Relaxed structures from a DFT study of these cases:
- 1-hexene adsorbed on amorphous Al2O3 with 7.2 OH per nm²
- the reaction O-H* + BuCHCH2 → O-(BuCHCH2·H)* (BuCHCH2 = 1-hexene) on amorphous Al2O3 with 7.2 OH per nm²

They can include metastable forms and reference structures, such as a clean host or a free molecule. Learned potentials proposed many of the starting structures, and made any amorphous part.

A slab (Al36C6H26O61), relaxed in r2SCAN+rVV10 with the first 52 atoms held:
129
Lattice="10.3634 0 0 -0.0736 10.699 0 0 0 32.5" pbc="T T F"
H 0.559 4.656 6
H 9.607 0.713 6.199
H 5.632 10.403 6.731
O 0.467 5.129 6.829
O 9.748 10.666 6.761
H 9.216 6.821 7.071
O 5.081 10.394 7.52
H 5.85 3.325 7.611
H 1.074 0.032 7.696
O 8.667 6.339 7.703
O 9.895 2.857 7.856
O 7.309 9.059 7.923
O 7.394 1.112 8.008
O 5.21 2.731 8.013
O 2.407 3.369 8.13
Al 9.449 4.684 8.081
Al 1.776 5.05 8.104
O 2.843 6.349 8.106
Al 8.641 10.293 8.097
O 1.708 0.529 8.281
Al 1.059 2.227 8.485
Al 5.694 1.061 8.626
O 7.882 4.029 8.639
O 9.609 8.793 8.656
Al 8.473 2.212 8.85
Al 5.698 9.097 8.78
Al 8.071 7.672 8.858
O 3.776 9.044 9.201
Al 3.864 3.176 9.336
O 0.419 4.942 9.326
O 9.387 0.712 9.424
Al 3.141 7.388 9.432
O 4.031 1.361 9.509
O 6.329 7.542 9.528
Al 2.936 10.63 9.5
O 5.972 10.427 9.972
Al 6.879 4.149 10.114
O 0.801 2.328 10.245
O 5.134 4.168 10.174
Al 10.305 8.272 10.16
O 1.593 7.613 10.329
O 9.011 7.104 10.36
O 7.605 2.534 10.503
O 2.728 4.054 10.619
Al 0.226 0.58 10.739
O 4.096 6.629 10.674
Al 0.954 4.024 10.781
O 1.936 10.629 10.955
O 7.274 5.504 11.122
Al 5.875 6.843 11.183
O 9.971 9.604 11.252
Al 4.009 4.947 11.604
Al 5.888 10.126 11.645
Al 8.891 5.934 11.703
O 10.049 4.543 11.949
Al 8.021 1.817 12.087
Al 1.99 7.267 12.081
O 9.747 1.325 12.213
O 6.37 8.45 12.193
O 4.388 10.531 12.51
O 6.892 0.558 12.575
O 2.474 5.648 12.564
O 5.235 5.971 12.619
O 0.265 7.419 12.658
Al 2.55 10.393 12.689
O 4.526 3.56 12.759
Al 10.092 9.122 12.896
O 2.733 8.533 13.064
O 7.656 3.125 13.188
O 2.309 1.421 13.326
O 8.604 5.922 13.516
O 0.875 10.222 13.536
Al 0.396 1.2 13.718
Al 3.499 2.583 13.819
Al 6.022 3.328 13.778
Al 9.647 4.347 13.806
Al 7.061 8.499 13.872
O 8.811 8.615 13.954
Al 5.337 0.226 14.056
O 0.294 2.91 14.338
Al 2.263 5.352 14.307
Al 5.131 6.135 14.323
Al 9.959 7.028 14.442
O 5.074 1.909 14.497
O 0.541 5.496 14.525
H 1.23 3.247 14.649
O 2.632 3.735 14.783
O 6.488 7.142 14.814
O 6.618 9.986 14.787
O 9.401 0.92 14.939
O 6.047 4.708 14.907
O 3.493 6.561 14.868
Al 2.846 8.324 14.937
O 3.886 9.975 14.925
Al 7.638 5.631 15.127
O 0.983 8.03 15.163
O 8.654 4.138 15.363
Al 8.039 10.651 15.656
Al 9.163 2.509 15.881
O 8.877 6.752 15.934
H 3.895 10.043 15.896
H 0.85 8.309 16.078
H 8.599 7.601 16.337
O 7.588 1.559 16.353
O 2.999 8.576 16.698
O 8.475 9.417 16.799
H 6.994 1.763 17.074
H 2.268 4.137 17.05
H 0.506 5.808 17.227
O 10.115 2.459 17.304
H 4.52 5.974 17.316
H 2.953 7.808 17.27
H 6.865 4.946 17.399
H 9.029 9.667 17.541
H 0.162 3.251 17.656
H 6.85 6.713 17.684
H 4.682 3.606 17.852
C 2.132 4.686 17.982
C 1.172 5.607 18.06
C 6.528 5.745 18.072
C 5.018 5.689 18.249
C 4.528 4.312 18.678
H 7.052 5.578 19.017
H 1.006 6.166 18.977
H 4.714 6.435 18.993
C 3.053 4.296 19.091
H 2.794 3.281 19.414
H 5.135 3.955 19.518
H 2.9 4.953 19.953
